Relaxed surfaces of MnTaRu2 (Fm-3m)

Miller indices refer to the conventional cell with roughly a = 6.2 Å. A slab's termination, or an adsorbate's site, needn't be the most stable one. Unless it was free, the lattice is the bulk crystal's, which may come from another functional.

A (110) slab (10 Mn, 20 Ru and 10 Ta atoms), relaxed in r2SCAN:
40
Lattice="7.5416 0 0 -2.5445 7.148 0 0 0 23.6611" pbc="T T F"
Mn 0 0 7.287
Mn 2.499 3.574 7.287
Ru 2.488 0.92 7.542
Ru 0.011 2.654 7.542
Ru 4.987 4.494 7.542
Ru 2.509 6.228 7.542
Ta 5.02 1.787 7.584
Ta -0.023 5.361 7.584
Mn 3.771 0 9.645
Ru 6.282 0.89 9.638
Ta 1.249 1.787 9.619
Ru 3.758 2.684 9.638
Mn -1.272 3.574 9.645
Ru 1.239 4.464 9.638
Ta 3.748 5.361 9.619
Ru -1.285 6.258 9.638
Mn 0 0 11.831
Ru 2.498 0.89 11.831
Ta 5.02 1.787 11.831
Ru 0 2.684 11.831
Mn 2.499 3.574 11.831
Ru 4.997 4.464 11.831
Ta -0.023 5.361 11.831
Ru 2.499 6.258 11.831
Mn 3.771 0 14.016
Ru 6.282 0.89 14.023
Ta 1.249 1.787 14.043
Ru 3.758 2.684 14.023
Mn -1.272 3.574 14.016
Ru 1.239 4.464 14.023
Ta 3.748 5.361 14.043
Ru -1.285 6.258 14.023
Ru 2.488 0.92 16.119
Ta 5.02 1.787 16.077
Ru 0.011 2.654 16.119
Ru 4.987 4.494 16.119
Ta -0.023 5.361 16.077
Ru 2.509 6.228 16.119
Mn 0 0 16.374
Mn 2.499 3.574 16.374

A (331) slab (16 Mn, 32 Ru and 16 Ta atoms, net moment 1.4 μB), relaxed in r2SCAN:
64
Lattice="4.3806 0 0 0 19.0219 0 0 0 26.2359" pbc="T T F"
Mn 0 0.021 7.514
Ru 0 7.917 7.953
Ru 2.19 17.512 7.957
Ta 0 16.016 8.327
Ta 2.19 6.493 8.369
Ru 2.19 14.499 8.617
Mn 2.19 3.427 8.676
Ru 0 4.965 8.651
Mn 0 12.954 8.705
Ru 0 2.01 9.242
Ru 2.19 11.508 9.269
Ta 2.19 0.502 9.567
Ta 0 9.972 9.594
Ru 2.19 8.518 9.932
Ru 0 18.006 9.965
Mn 0 6.978 10.3
Mn 2.19 16.479 10.309
Ru 0 14.972 10.645
Ru 2.19 5.464 10.655
Ta 2.19 13.46 10.95
Ta 0 3.971 10.992
Ru 2.19 2.503 11.341
Ru 0 11.998 11.344
Mn 0 0.995 11.699
Mn 2.19 10.502 11.699
Ru 0 8.973 12.035
Ru 2.19 18.48 12.034
Ta 2.19 7.47 12.416
Ta 0 16.982 12.423
Ru 0 5.98 12.769
Ru 2.19 15.481 12.764
Mn 2.19 4.468 13.131
Mn 0 13.977 13.105
Ru 0 2.964 13.472
Ru 2.19 12.465 13.467
Ta 2.19 1.463 13.813
Ta 0 10.975 13.82
Ru 2.19 9.472 14.201
Ru 0 18.987 14.202
Mn 0 7.943 14.537
Mn 2.19 17.45 14.537
Ru 2.19 6.447 14.892
Ru 0 15.941 14.895
Ta 2.19 14.474 15.244
Ta 0 4.985 15.286
Ru 2.19 3.472 15.59
Ru 0 12.981 15.581
Mn 0 1.966 15.927
Mn 2.19 11.467 15.936
Ru 2.19 0.439 16.271
Ru 0 9.927 16.304
Ta 2.19 8.473 16.642
Ta 0 17.943 16.669
Ru 0 6.937 16.967
Ru 2.19 16.435 16.994
Mn 2.19 5.491 17.531
Ru 0 3.946 17.619
Ru 2.19 13.48 17.585
Mn 0 15.017 17.56
Ta 2.19 2.429 17.909
Ta 0 11.952 17.867
Ru 0 0.933 18.279
Ru 2.19 10.528 18.283
Mn 2.19 18.424 18.722

A (111) slab (4 Mn, 8 Ru and 4 Ta atoms, net moment 0.6 μB), relaxed in r2SCAN with the first 6 atoms held:
16
Lattice="4.3806 0 0 -2.1903 3.7937 0 0 0 28.2114" pbc="T T F"
Ta 0 2.529 11.88
Ru 0 0 12.758
Mn 2.19 1.265 13.656
Ru 0 2.529 14.555
Ta 0 0 15.433
Ru 2.19 1.265 16.31
Ru 0 0 7.589
Ta 2.19 1.265 8.407
Ru 0 2.529 9.218
Mn 0 0 10.094
Ru 2.19 1.265 10.998
Mn 0 2.529 17.204
Ru 0 0 18.078
Ta 2.19 1.265 18.986
Ru 0 2.529 19.764
Mn 0 0 20.775

A (100) slab (8 Mn, 16 Ru and 8 Ta atoms), relaxed in r2SCAN with the first 16 atoms held:
32
Lattice="4.3806 0 0 0 8.7216 0 0 0 25.7227" pbc="T T F"
Ru 2.19 4.359 10.54
Ru 2.19 8.72 10.54
Ru 0 2.162 10.552
Ru 0 6.523 10.552
Mn 0 0 12.092
Ta 2.19 2.18 12.092
Mn 0 4.361 12.092
Ta 2.19 6.541 12.092
Ru 2.19 0.001 13.643
Ru 0 2.199 13.631
Ru 2.19 4.362 13.643
Ru 0 6.56 13.631
Ta 0 0.02 15.182
Mn 2.19 2.2 15.182
Ta 0 4.381 15.182
Mn 2.19 6.561 15.182
Ru 0 2.162 7.648
Ru 0 6.523 7.648
Ru 2.19 4.35 7.666
Ru 2.19 8.711 7.666
Mn 2.19 2.169 8.964
Ta 0 4.349 8.969
Mn 2.19 6.53 8.964
Ta 0 8.709 8.969
Ru 2.19 0.038 16.835
Ru 0 2.209 16.84
Ru 2.19 4.399 16.835
Ru 0 6.569 16.84
Ta 2.19 2.216 18.152
Ta 2.19 6.577 18.152
Mn 0 0.031 18.392
Mn 0 4.392 18.392
